Computed properties of Zn2CuAl2Te6 (P1)

Zn2CuAl2Te6 was derived from Zn3Al2Te6 (R3; itself a constructed crystal) by replacing 33.3% of the Zn by Cu in an ordered pattern.

r2SCAN: meta-GGA DFT (VASP), gave the structure
PBEsol: plane-wave DFT (VASP), relaxed for itself
PET-OMat-S: machine-learned potential, relaxed for itself

Computing times, on virtual CPUs of a shared Intel Xeon server
Method | k-points | One run
r2SCAN (VASP) | 6×6×6 | not given
r2SCAN (GPAW) | 6×6×6 | 17 min on 8 CPUs
PBEsol (VASP) | 6×6×6 | not given
PET-OMat-S | n/a | under 1 s on 1 CPU
One run is the wall time to compute the 11-atom cell from scratch, at fixed geometry with those k-points, plus any analysis of its bands, orbitals and charges, which differs between methods.

The density of states is a broadened average over interpolated bands, and can be 20% or more from the value at the Fermi level itself.

The crystal is triclinic (P1). Its primitive cell in extended XYZ format, in Å:
11
Lattice="3.7639 2.0809 6.9584 -3.6064 2.066 6.8795 0.0658 -4.3035 6.9669" pbc="T T T"
Al 0.19 -0.152 17.372
Al 0.087 -0.11 10.417
Cu -1.138 -2.215 13.865
Zn -0.982 2.12 13.889
Zn 2.647 -0.205 13.89
Te 0.133 -0.149 14.724
Te 0.049 -0.014 7.774
Te 0.077 0.034 1.016
Te 2.598 -0.001 11.24
Te -1.096 -2.296 11.281
Te -1.205 2.035 11.241

Method | Formation energy (eV/atom) | Volume per atom (Å³) | Bulk modulus (GPa) | Density of states within 0.4 eV of E_F (states/eV per atom)
r2SCAN | −0.442 | 29.63 | n/a | 0.36
PBEsol | −0.293 | 28.54 | n/a | 0.35
PET-OMat-S | −0.365 | 30.26 | 31 | n/a

It has no band gap in r2SCAN, and the states at the Fermi level are mainly Te p and Cu d.

At 0 K, PET-OMat-S finds no imaginary vibration at the zone centre. Its r2SCAN energy of mixing from Zn3Al2Te6 and Cu3Al2Te6 in the R3 structure is +17 meV/atom.